Relaxed structures: Fm-3m Ca(100) on Pm-3m ScPt3(100)

1 cell of Ca(100) on 1 of ScPt3(100), with [01-1] along [010]; the film is strained by +1.2% and +1.2% in the plane and −1.7% along its normal. The learned potential PET-MAD placed the film on the substrate, for up to three pairs of terminations. DFT then relaxed up to 6 Å on each side of the interface, with the rest of the substrate held and the rest of the film rigid, and the same atoms of each slab alone.

The interface (Ca5Pt9Sc3), relaxed in r2SCAN+rVV10:
17
Lattice="3.9734 0 0 0 3.9734 0 0 0 35.84" pbc="T T F"
Sc 0 3.972 6.507
Pt 1.984 1.986 6.582
Pt 1.986 0.001 8.527
Pt 0.001 1.986 8.527
Pt 1.987 1.988 10.525
Sc 3.971 3.972 10.523
Pt 1.986 0 12.506
Pt 0 1.987 12.506
Sc 3.973 0 14.498
Pt 1.986 1.987 14.485
Pt 1.986 0.001 16.42
Pt 3.973 1.988 16.42
Ca 0 0.002 18.478
Ca 1.988 1.99 21.295
Ca 0.002 0.004 23.991
Ca 1.987 1.986 26.7
Ca 0.002 3.968 29.335

The strained slab of Fm-3m Ca(100) alone (Ca5), relaxed in r2SCAN+rVV10:
5
Lattice="3.9734 0 0 0 3.9734 0 0 0 24" pbc="T T F"
Ca 0.001 3.971 6.658
Ca 1.985 1.987 9.296
Ca 0.004 0.007 11.998
Ca 1.988 1.989 14.707
Ca 0.004 3.97 17.342

The interface (Ca5Pt9Sc3), relaxed in r2SCAN+rVV10:
17
Lattice="3.9734 0 0 0 3.9734 0 0 0 38.4" pbc="T T F"
Pt 0 1.985 7.504
Pt 1.986 3.972 7.504
Sc 0.002 0 9.358
Pt 1.986 1.986 9.42
Pt 0 1.986 11.383
Pt 1.986 3.973 11.383
Sc 3.972 3.972 13.35
Pt 1.986 1.986 13.355
Pt 3.971 1.985 15.344
Pt 1.984 3.972 15.344
Pt 1.984 1.985 17.271
Sc 3.968 3.972 17.321
Ca 1.96 1.982 19.961
Ca 3.939 3.969 22.826
Ca 1.949 1.983 25.587
Ca 3.933 3.965 28.296
Ca 1.948 1.973 30.931
